Relaxed structures from a DFT study of perovskite SrTiO3 with 1 Hf for Ti in 4 formula units; (110) film at +2% biaxial strain

They can include metastable forms, forms that only their symmetry keeps from distorting, and reference structures, such as a clean host or a free molecule. Many lattices were held, and may come from another functional. Learned potentials proposed many of the starting structures, and made any amorphous part.

A crystal, started in the perovskite structure (1 Hf, 12 O, 4 Sr and 3 Ti atoms), relaxed in PBEsol while clamped as a (110) film:
20
Lattice="3.8767 3.8891 -0.0123 4.0206 -4.0206 0 0 0 -8.0411" pbc="T T T"
O 4.048 -1.744 -6.24
O 6.262 -0.17 -6.118
O 1.628 0.013 -6.017
Hf 5.88 1.878 -6.049
Ti 5.947 -2.071 -5.923
O 3.854 1.557 -5.937
O 5.823 -2.023 -4.071
O 2.191 -2.093 -3.986
Sr 3.947 -0.07 -3.937
Sr 7.86 -0.102 -3.946
O 3.945 1.967 -2.212
O 2.105 -0.069 -2.106
Ti 1.945 -1.943 -2.026
O 5.856 -0.134 -2
O 4.024 -2.174 -1.907
Ti 5.904 -2.019 -1.92
Sr 3.908 -0.015 -0.066
O 2.109 1.861 -0.096
O 5.754 1.91 -0.103
Sr 4.01 -3.972 -0.007

A crystal, started in the perovskite structure (1 Hf, 12 O, 4 Sr and 3 Ti atoms), relaxed in r2SCAN+rVV10 while clamped as a (110) film:
20
Lattice="3.8901 3.8912 -0.0111 4.0245 -4.0245 0 0 0 -8.0491" pbc="T T T"
O 4.052 -1.745 -6.195
O 6.265 -0.168 -6.124
Hf 5.897 1.878 -6.056
O 1.644 0.014 -6.021
O 3.866 1.574 -5.976
Ti 5.96 -2.075 -5.935
O 5.875 -2.031 -4.074
O 2.148 -2.092 -3.988
Sr 3.952 -0.068 -3.95
Sr 7.881 -0.11 -3.955
O 3.956 1.966 -2.167
O 2.098 -0.069 -2.103
Ti 1.951 -1.95 -2.028
O 5.874 -0.135 -1.999
O 4.029 -2.166 -1.944
Ti 5.915 -2.026 -1.927
Sr 3.923 -0.025 -0.064
O 2.072 1.867 -0.093
O 5.809 1.911 -0.099
Sr 4.014 -3.988 -0.02

A crystal, started in the perovskite structure (1 Hf, 12 O, 4 Sr and 3 Ti atoms), relaxed in LDA while clamped as a (110) film:
20
Lattice="3.836 3.8443 -0.0181 3.9809 -3.9809 0 0 0 -7.9619" pbc="T T T"
O 4.007 -1.7 -6.173
O 6.22 -0.172 -6.091
Hf 5.821 1.852 -5.997
Ti 5.89 -2.055 -5.88
O 1.579 0.014 -5.926
O 3.809 1.512 -5.884
O 5.766 -1.972 -4.024
O 2.159 -2.096 -3.942
Sr 3.915 -0.081 -3.901
Sr 7.786 -0.115 -3.912
O 3.889 1.948 -2.185
O 2.066 -0.056 -2.112
Ti 1.949 -1.943 -2.005
O 5.791 -0.124 -1.952
O 3.968 -2.137 -1.891
Ti 5.868 -2.021 -1.915
Sr 3.886 -0.027 -0.08
O 2.074 1.814 -0.086
O 5.686 1.925 -0.107
Sr 3.989 -3.945 -0.024
